Relaxed structures: Cr(110) on TiO2(101) (anatase structure)

The metal film is strained to fit the substrate, and the learned potential PET-MAD placed it. DFT then relaxed the substrate's upper half and the film's two nearest planes, with the rest of the film rigid.

The substrate's slab alone (48 O and 24 Ti atoms), relaxed in r2SCAN+rVV10:
72
Lattice="-2.6105 -7.0857 0 9.6164 -3.5429 0 0 0 27.7012" pbc="T T F"
O 7.01 -8.618 5.5
O 2.854 -5.076 5.5
O 8.315 -5.075 5.5
O 4.159 -1.533 5.5
O 0.202 -6.11 6.119
O 5.663 -6.11 6.119
O 1.507 -2.567 6.119
O 6.968 -2.567 6.119
Ti 5.5 -8.061 6.312
Ti 1.344 -4.518 6.312
Ti 6.805 -4.518 6.312
Ti 2.649 -0.976 6.312
O 3.659 -7.383 6.902
O -0.496 -3.841 6.902
O 4.964 -3.841 6.902
O 0.809 -0.298 6.902
Ti 2.66 -9.027 6.95
Ti -1.495 -5.484 6.95
Ti 3.965 -5.484 6.95
Ti -0.19 -1.941 6.95
O 6.343 -8.372 7.853
O 2.187 -4.829 7.853
O 7.648 -4.829 7.853
O 3.493 -1.286 7.853
O -1.166 -5.606 8.957
O 4.295 -5.606 8.957
O 0.139 -2.063 8.957
O 5.6 -2.063 8.957
Ti 6.766 -8.528 9.723
Ti 2.61 -4.986 9.723
Ti 8.071 -4.986 9.723
Ti 3.916 -1.443 9.723
O 1.609 -6.629 9.87
O 7.07 -6.629 9.87
O 2.915 -3.086 9.87
O 8.376 -3.086 9.87
O 5.01 -7.881 10.398
O 0.854 -4.338 10.398
O 6.315 -4.338 10.398
O 2.159 -0.796 10.398
Ti -0.183 -5.968 10.512
Ti 5.278 -5.968 10.512
Ti 1.122 -2.426 10.512
Ti 6.583 -2.425 10.512
O -1.825 -5.363 11.332
O 3.636 -5.363 11.332
O -0.52 -1.82 11.332
O 4.941 -1.82 11.332
O 0.281 -6.139 12.423
O 5.742 -6.139 12.423
O 1.586 -2.596 12.423
O 7.047 -2.596 12.423
O 2.993 -7.138 13.384
Ti -1.458 -5.498 13.365
Ti 4.002 -5.498 13.365
O -1.162 -3.595 13.384
O 4.298 -3.595 13.384
Ti -0.153 -1.955 13.365
Ti 5.308 -1.955 13.365
O 0.143 -0.052 13.384
Ti 1.152 -6.46 13.938
Ti 6.613 -6.46 13.938
Ti 2.458 -2.917 13.938
Ti 7.918 -2.917 13.938
O 6.443 -8.409 14.149
O 2.287 -4.866 14.149
O 7.748 -4.866 14.149
O 3.592 -1.323 14.149
O -0.352 -5.906 14.79
O 5.109 -5.906 14.79
O 0.953 -2.363 14.79
O 6.414 -2.363 14.79

The strained film alone (48 Cr atoms), relaxed in r2SCAN+rVV10:
48
Lattice="-2.6105 -7.0857 0 9.6164 -3.5429 0 0 0 27.7012" pbc="T T F"
Cr 6.823 -10.148 17.051
Cr 4.419 -9.262 17.051
Cr 2.015 -8.377 17.051
Cr -0.39 -7.491 17.051
Cr 6.891 -7.491 17.051
Cr 4.487 -6.605 17.051
Cr 2.083 -5.72 17.051
Cr -0.321 -4.834 17.051
Cr 6.96 -4.834 17.051
Cr 4.556 -3.948 17.051
Cr 2.152 -3.062 17.051
Cr -0.252 -2.177 17.051
Cr 5.655 -8.377 19.118
Cr 3.251 -7.491 19.118
Cr 0.847 -6.605 19.118
Cr 8.128 -6.605 19.118
Cr -1.557 -5.72 19.118
Cr 5.724 -5.72 19.118
Cr 3.32 -4.834 19.118
Cr 0.916 -3.948 19.118
Cr 8.197 -3.948 19.118
Cr 5.793 -3.063 19.118
Cr 3.389 -2.177 19.118
Cr 0.984 -1.291 19.118
Cr 6.822 -10.148 21.192
Cr 4.418 -9.263 21.192
Cr 2.014 -8.377 21.192
Cr -0.39 -7.491 21.192
Cr 6.891 -7.491 21.192
Cr 4.487 -6.606 21.192
Cr 2.083 -5.72 21.192
Cr -0.321 -4.834 21.192
Cr 6.96 -4.834 21.192
Cr 4.556 -3.948 21.192
Cr 2.152 -3.063 21.192
Cr -0.252 -2.177 21.192
Cr 5.655 -8.377 23.275
Cr 3.251 -7.491 23.275
Cr 0.847 -6.605 23.275
Cr 8.128 -6.605 23.275
Cr -1.557 -5.72 23.275
Cr 5.724 -5.72 23.275
Cr 3.32 -4.834 23.275
Cr 0.915 -3.948 23.275
Cr 8.197 -3.948 23.275
Cr 5.793 -3.063 23.275
Cr 3.388 -2.177 23.275
Cr 0.984 -1.291 23.275
